Relaxed surfaces of Cu2MgSiS4 (Pmn21)

Miller indices refer to the conventional cell with roughly a = 7.6 Å, b = 6.4 Å, c = 6.2 Å. A slab's termination, or an adsorbate's site, needn't be the most stable one. Unless it was free, the lattice is the bulk crystal's, which may come from another functional.

A (010) slab (8 Cu, 4 Mg, 16 S and 4 Si atoms), relaxed in r2SCAN:
32
Lattice="6.1705 0 0 0 7.542 0 0 0 25.0545" pbc="T T F"
S 3.835 1.729 7.09
S 3.835 5.813 7.09
Cu 5.94 1.86 7.76
Cu 5.94 5.682 7.76
S 0.974 0 7.992
Si 3.148 0 8.123
Mg 3.208 3.771 8.298
S 0.712 3.771 8.449
S 3.745 0 10.201
Mg 0.05 0 10.293
Si 0.042 3.771 10.498
S 4.074 3.771 10.584
Cu 3.082 1.858 11.382
Cu 3.082 5.684 11.382
S 0.802 2.039 11.496
S 0.802 5.503 11.496
S 3.887 1.732 13.558
S 3.887 5.81 13.558
Cu 6.168 1.913 13.672
Cu 6.168 5.629 13.672
S 0.989 0 14.47
Si 3.127 0 14.556
Mg 3.135 3.771 14.762
S 0.66 3.771 14.854
S 3.797 0 16.606
Mg 0.123 0 16.756
Si 0.063 3.771 16.931
S 4.059 3.771 17.063
Cu 2.855 1.911 17.294
Cu 2.855 5.631 17.294
S 0.749 2.042 17.964
S 0.749 5.5 17.964

A (120) slab (16 Cu, 8 Mg, 32 S and 8 Si atoms), relaxed in r2SCAN:
64
Lattice="6.1705 0 0 0 16.388 0 0 0 27.0212" pbc="T T F"
S 3.906 0.604 7.131
S 0.608 3.232 7.409
Cu 6.022 1.143 7.675
Mg 2.824 2.553 8.004
S 3.865 13.817 8.499
S 1 15.828 8.577
Si 3.18 15.802 8.737
Cu 5.977 14.039 9.142
Si 0.055 4.003 9.331
S 4.059 4.036 9.414
S 0.719 5.975 9.539
Cu 2.84 5.782 10.061
S 3.86 10.164 10.051
Mg 3.21 12.477 10.437
S 0.722 12.551 10.548
S 3.738 0.336 10.618
Cu 5.969 10.506 10.644
Mg 0.052 0.36 10.7
Cu 3.07 2.564 10.902
S 0.782 2.71 10.926
S 3.939 7.057 11.508
Cu 0.056 6.797 11.563
S 1.001 8.913 11.617
Si 3.148 9.046 11.71
Si 0.053 13.373 12.427
Cu 3.096 15.489 12.449
S 4.087 13.42 12.508
S 0.813 15.362 12.619
S 3.895 3.236 12.984
Cu 0.01 3.423 12.995
Mg 3.155 5.607 13.328
S 0.688 5.586 13.409
S 3.773 9.836 13.612
Mg 0.07 9.814 13.693
Cu 3.096 11.998 14.026
S 0.81 12.185 14.037
S 3.898 0.06 14.402
S 1.002 2.001 14.513
Si 3.139 2.048 14.594
Cu 0.01 16.32 14.572
Si 0.062 6.376 15.311
S 4.086 6.509 15.405
S 0.854 8.364 15.514
Cu 3.141 8.624 15.458
S 3.867 12.711 16.096
Cu 6.155 12.858 16.119
Mg 3.137 15.061 16.321
Cu 2.883 4.915 16.378
S 0.653 15.086 16.403
S 3.807 2.87 16.473
Mg 0.125 2.944 16.584
S 0.775 5.258 16.97
Cu 5.925 9.639 16.96
S 3.804 9.446 17.482
S 0.974 11.385 17.607
Si 3.14 11.418 17.69
Cu 2.892 1.383 17.879
Si 0.095 16.008 18.284
S 4.085 15.981 18.444
S 0.78 1.604 18.522
Mg 5.909 12.868 19.017
Cu 2.937 14.278 19.347
S 3.693 12.19 19.612
S 0.821 14.818 19.891

A (110) slab (12 Cu, 6 Mg, 24 S and 6 Si atoms), relaxed in r2SCAN:
48
Lattice="6.1705 0 0 0 9.8955 0 0 0 28.0517" pbc="T T F"
S 0.597 2.391 7.1
S 3.916 9.711 7.621
Mg 2.819 1.928 7.842
Cu 6.039 0.47 7.999
S 0.712 5.645 8.31
Si 0.052 3.698 8.707
S 4.057 3.744 8.771
Cu 2.821 5.585 8.897
S 1.007 9.053 9.408
Si 3.161 9.121 9.516
Cu 0.063 7.02 10.006
S 3.939 7.185 9.954
Cu 3.063 2.823 10.642
S 0.779 2.96 10.619
S 3.752 0.624 11.047
Mg 0.058 0.642 11.124
S 0.684 6.43 12.147
Mg 3.14 6.376 12.133
Cu 0.001 4.237 12.392
S 3.891 4.046 12.456
Cu 3.091 9.828 13.14
S 0.811 9.736 13.334
Si 0.05 7.769 13.694
S 4.082 7.865 13.805
S 0.997 3.304 14.247
Si 3.135 3.4 14.358
S 3.897 1.432 14.717
Cu 0.006 1.34 14.912
S 0.806 7.123 15.596
Cu 3.086 6.931 15.66
S 3.769 4.738 15.905
Mg 0.055 4.793 15.919
Mg 3.143 0.631 16.927
S 0.666 0.65 17.004
S 3.864 8.209 17.433
Cu 6.148 8.346 17.409
Cu 3.148 4.148 18.046
S 0.854 3.983 18.098
Si 0.076 2.048 18.535
S 4.092 2.116 18.644
Cu 5.906 5.584 19.155
S 0.972 7.425 19.281
Si 3.137 7.471 19.344
S 3.797 5.524 19.742
Cu 2.954 0.803 20.053
Mg 5.905 9.241 20.21
S 0.831 1.458 20.431
S 3.682 8.778 20.952
